Relaxed structures from a DFT study of CH3C(CH2)N adsorbed on Si-terminated Mo3Si(110)

They can include metastable forms and reference structures, such as a clean host or a free molecule. Learned potentials proposed many of the starting structures, and made any amorphous part.

A slab (C3H5Mo48NSi24), relaxed in rev-vdW-DF2 with the first 32 atoms held:
81
Lattice="11.9807 0 0 -3.9936 11.2955 0 0 0 25" pbc="T T F"
Si 5.99 0 6
Si 9.984 1.412 6
Si 1.997 2.824 6
Si 5.99 4.236 6
Si -1.997 5.648 6
Si 1.997 7.06 6
Si 5.99 8.472 6
Si -1.997 9.884 6
Mo 0.499 0.706 6.865
Mo 3.494 0.706 6.865
Mo -0.499 3.53 6.865
Mo 8.486 3.53 6.865
Mo 4.493 6.354 6.865
Mo 7.488 6.354 6.865
Mo 0.499 9.178 6.865
Mo 3.494 9.178 6.865
Mo 7.987 0.706 7.729
Mo 5.99 2.118 7.729
Mo 3.994 3.53 7.729
Mo 1.997 4.942 7.729
Mo 0 6.354 7.729
Mo -1.997 7.766 7.729
Mo 7.987 9.178 7.729
Mo 5.99 10.589 7.729
Mo 1.498 2.118 8.594
Mo 10.483 2.118 8.594
Mo 6.489 4.942 8.594
Mo 9.485 4.942 8.594
Mo 2.496 7.766 8.594
Mo 5.491 7.766 8.594
Mo -1.498 10.589 8.594
Mo 1.498 10.589 8.594
Si 0.006 0.01 9.437
Si 3.99 1.399 9.429
Si 7.988 2.834 9.433
Si -0.017 4.225 9.428
Si 4.005 5.662 9.443
Si 7.984 7.038 9.426
Si 0 8.465 9.432
Si 3.98 9.865 9.444
Mo 9.415 0.621 10.313
Mo 6.542 0.786 10.322
Mo 5.434 3.447 10.322
Mo 2.561 3.613 10.318
Mo 1.439 6.284 10.303
Mo -2.541 9.099 10.314
Mo 6.557 9.243 10.315
Mo -1.44 6.428 10.381
Mo 2.006 0.738 11.153
Mo -0.003 2.116 11.152
Mo 9.968 3.506 11.15
Mo 7.978 4.938 11.156
Mo 5.987 6.361 11.176
Mo 3.99 7.767 11.159
Mo 1.973 9.163 11.176
Mo -0.014 10.594 11.168
Mo 0.463 4.841 12.034
Mo 4.45 2.058 12.111
Mo 7.525 2.18 12.113
Mo 3.534 5.013 12.116
Mo 8.457 7.684 12.099
Mo 4.449 10.526 12.107
Mo 7.519 10.693 12.075
Mo -0.451 7.904 12.19
Si 6.031 0.059 12.69
Si 9.918 1.347 12.691
Si 2.05 2.901 12.688
Si 5.937 4.173 12.694
Si 9.968 5.533 12.745
Si 1.936 6.976 12.695
Si 6.043 8.542 12.698
Si -2.089 9.946 12.722
N -2.11 8.376 13.583
C -1.202 7.604 14.308
C -1.67 6.178 14.539
H -0.877 5.581 15.016
H -0.052 9.275 15.074
H 9.413 6.139 15.186
C -0.412 8.286 15.398
H 0.457 7.677 15.685
H -1.045 8.426 16.294

A slab (C3H5Mo48NSi24), relaxed in rev-vdW-DF2 with the first 32 atoms held:
81
Lattice="11.9807 0 0 -3.9936 11.2955 0 0 0 25" pbc="T T F"
Si 5.99 0 6
Si 9.984 1.412 6
Si 1.997 2.824 6
Si 5.99 4.236 6
Si -1.997 5.648 6
Si 1.997 7.06 6
Si 5.99 8.472 6
Si -1.997 9.884 6
Mo 0.499 0.706 6.865
Mo 3.494 0.706 6.865
Mo -0.499 3.53 6.865
Mo 8.486 3.53 6.865
Mo 4.493 6.354 6.865
Mo 7.488 6.354 6.865
Mo 0.499 9.178 6.865
Mo 3.494 9.178 6.865
Mo 7.987 0.706 7.729
Mo 5.99 2.118 7.729
Mo 3.994 3.53 7.729
Mo 1.997 4.942 7.729
Mo 0 6.354 7.729
Mo -1.997 7.766 7.729
Mo 7.987 9.178 7.729
Mo 5.99 10.589 7.729
Mo 1.498 2.118 8.594
Mo 10.483 2.118 8.594
Mo 6.489 4.942 8.594
Mo 9.485 4.942 8.594
Mo 2.496 7.766 8.594
Mo 5.491 7.766 8.594
Mo -1.498 10.589 8.594
Mo 1.498 10.589 8.594
Si 0.016 0.009 9.438
Si 3.991 1.402 9.432
Si 7.989 2.835 9.431
Si -0.004 4.22 9.439
Si 4.001 5.667 9.446
Si 7.99 7.06 9.443
Si 0.002 8.477 9.438
Si 3.982 9.867 9.441
Mo 9.418 0.62 10.318
Mo 6.549 0.789 10.323
Mo 5.436 3.447 10.321
Mo 2.564 3.615 10.316
Mo 1.423 6.297 10.32
Mo -1.443 6.41 10.305
Mo 6.557 9.25 10.307
Mo -2.523 9.098 10.358
Mo 0.005 10.587 11.141
Mo 2.017 0.731 11.152
Mo -0.002 2.112 11.154
Mo 9.966 3.491 11.158
Mo 7.993 4.931 11.163
Mo 5.999 6.354 11.174
Mo 3.999 7.766 11.169
Mo 2.001 9.175 11.174
Mo 4.45 2.054 12.11
Mo 7.533 2.172 12.112
Mo 0.463 4.847 12.076
Mo 3.534 5.007 12.112
Mo 8.449 7.636 12.129
Mo 4.452 10.511 12.108
Mo 7.537 10.672 12.071
Mo -0.445 7.885 12.189
Si 6.034 0.056 12.69
Si 9.936 1.323 12.691
Si 2.05 2.892 12.693
Si 5.946 4.169 12.69
Si -1.898 5.603 12.699
Si 1.931 6.994 12.703
Si 6.077 8.535 12.697
Si -2.038 10.005 12.758
N -2.145 7.162 13.592
C -1.197 7.887 14.333
C -1.585 9.338 14.528
H -0.749 9.916 14.948
H -0.224 6.155 15.19
H -2.463 9.432 15.199
C -0.505 7.182 15.47
H 0.403 7.723 15.769
H -1.178 7.131 16.346

A slab (C3H5Mo48NSi24), relaxed in rev-vdW-DF2 with the first 32 atoms held:
81
Lattice="11.9807 0 0 -3.9936 11.2955 0 0 0 25" pbc="T T F"
Si 5.99 0 6
Si 9.984 1.412 6
Si 1.997 2.824 6
Si 5.99 4.236 6
Si -1.997 5.648 6
Si 1.997 7.06 6
Si 5.99 8.472 6
Si -1.997 9.884 6
Mo 0.499 0.706 6.865
Mo 3.494 0.706 6.865
Mo -0.499 3.53 6.865
Mo 8.486 3.53 6.865
Mo 4.493 6.354 6.865
Mo 7.488 6.354 6.865
Mo 0.499 9.178 6.865
Mo 3.494 9.178 6.865
Mo 7.987 0.706 7.729
Mo 5.99 2.118 7.729
Mo 3.994 3.53 7.729
Mo 1.997 4.942 7.729
Mo 0 6.354 7.729
Mo -1.997 7.766 7.729
Mo 7.987 9.178 7.729
Mo 5.99 10.589 7.729
Mo 1.498 2.118 8.594
Mo 10.483 2.118 8.594
Mo 6.489 4.942 8.594
Mo 9.485 4.942 8.594
Mo 2.496 7.766 8.594
Mo 5.491 7.766 8.594
Mo -1.498 10.589 8.594
Mo 1.498 10.589 8.594
Si 3.985 1.41 9.428
Si 8.005 2.838 9.448
Si -0.014 4.223 9.438
Si 4.005 5.65 9.423
Si 7.976 7.051 9.43
Si -0.001 8.487 9.437
Si 3.985 9.872 9.431
Si 0.003 0.005 9.46
Mo 9.453 0.61 10.307
Mo 6.551 0.797 10.313
Mo 5.442 3.446 10.321
Mo 2.559 3.607 10.319
Mo 1.434 6.259 10.31
Mo -1.465 6.442 10.313
Mo 6.543 9.259 10.315
Mo -2.593 9.124 10.351
Mo 3.973 7.736 11.131
Mo 2.004 9.172 11.148
Mo 0.047 10.618 11.142
Mo 2.005 0.706 11.173
Mo 0.01 2.108 11.162
Mo 9.993 3.532 11.167
Mo 8.004 4.947 11.182
Mo 6.001 6.347 11.155
Mo 4.46 2.056 12.106
Mo 7.546 2.178 12.117
Mo 0.457 4.879 12.108
Mo 3.552 5.006 12.093
Mo -0.405 7.825 12.057
Mo 4.434 10.507 12.068
Mo 8.405 7.73 12.178
Mo 7.572 10.62 12.327
Si 5.928 8.509 12.634
Si 6.061 0.073 12.689
Si 9.937 1.326 12.671
Si 2.047 2.887 12.692
Si 5.957 4.17 12.695
Si -1.942 5.726 12.703
Si 1.966 6.977 12.687
Si -1.841 9.855 12.692
N -3.204 9.294 13.687
H 0.75 0.627 14.316
C 11.865 0.026 14.606
C 7.911 9.921 14.568
H 6.922 8.073 15.124
H 11.147 0.506 15.273
C 7.103 9.083 15.518
H 6.144 9.558 15.761
H 7.684 8.982 16.452

A slab (C3H5Mo48NSi24), relaxed in rev-vdW-DF2 with the first 32 atoms held:
81
Lattice="11.9807 0 0 -3.9936 11.2955 0 0 0 25" pbc="T T F"
Si 5.99 0 6
Si 9.984 1.412 6
Si 1.997 2.824 6
Si 5.99 4.236 6
Si -1.997 5.648 6
Si 1.997 7.06 6
Si 5.99 8.472 6
Si -1.997 9.884 6
Mo 0.499 0.706 6.865
Mo 3.494 0.706 6.865
Mo -0.499 3.53 6.865
Mo 8.486 3.53 6.865
Mo 4.493 6.354 6.865
Mo 7.488 6.354 6.865
Mo 0.499 9.178 6.865
Mo 3.494 9.178 6.865
Mo 7.987 0.706 7.729
Mo 5.99 2.118 7.729
Mo 3.994 3.53 7.729
Mo 1.997 4.942 7.729
Mo 0 6.354 7.729
Mo -1.997 7.766 7.729
Mo 7.987 9.178 7.729
Mo 5.99 10.589 7.729
Mo 1.498 2.118 8.594
Mo 10.483 2.118 8.594
Mo 6.489 4.942 8.594
Mo 9.485 4.942 8.594
Mo 2.496 7.766 8.594
Mo 5.491 7.766 8.594
Mo -1.498 10.589 8.594
Mo 1.498 10.589 8.594
Si 0.004 0.011 9.435
Si 3.993 1.399 9.427
Si 7.989 2.829 9.431
Si -0.01 4.221 9.438
Si 4.003 5.666 9.444
Si 7.984 7.053 9.447
Si 0.003 8.483 9.435
Si 3.982 9.863 9.446
Mo 9.424 0.616 10.319
Mo 6.552 0.782 10.324
Mo 5.435 3.445 10.316
Mo 2.561 3.62 10.313
Mo 1.43 6.289 10.316
Mo -1.444 6.434 10.345
Mo -2.555 9.105 10.318
Mo 6.553 9.253 10.316
Mo 2.013 0.726 11.131
Mo 0.004 2.105 11.16
Mo 9.973 3.48 11.154
Mo 7.995 4.929 11.151
Mo 6.003 6.355 11.174
Mo 3.997 7.76 11.174
Mo 1.993 9.159 11.182
Mo 0.006 10.578 11.15
Mo 4.456 2.048 12.102
Mo 7.539 2.171 12.109
Mo 0.478 4.846 12.078
Mo 3.54 5.001 12.108
Mo 8.484 7.668 12.125
Mo 4.451 10.503 12.109
Mo 7.548 10.643 12.107
Mo -0.528 7.846 12.166
Si 6.039 0.052 12.692
Si 9.941 1.31 12.695
Si 2.059 2.872 12.687
Si 5.956 4.167 12.687
Si -1.926 5.546 12.705
Si 1.926 6.983 12.703
Si 6.073 8.519 12.706
Si -2.039 9.938 12.678
N -2.02 7.066 13.628
C -2.077 7.293 15.017
H -0.401 8.607 15.061
H 7.821 6.837 15.322
H 8.918 5.477 15.623
C -1.202 8.119 15.621
C 8.804 6.569 15.741
H -1.264 8.312 16.691
H 8.811 6.806 16.812
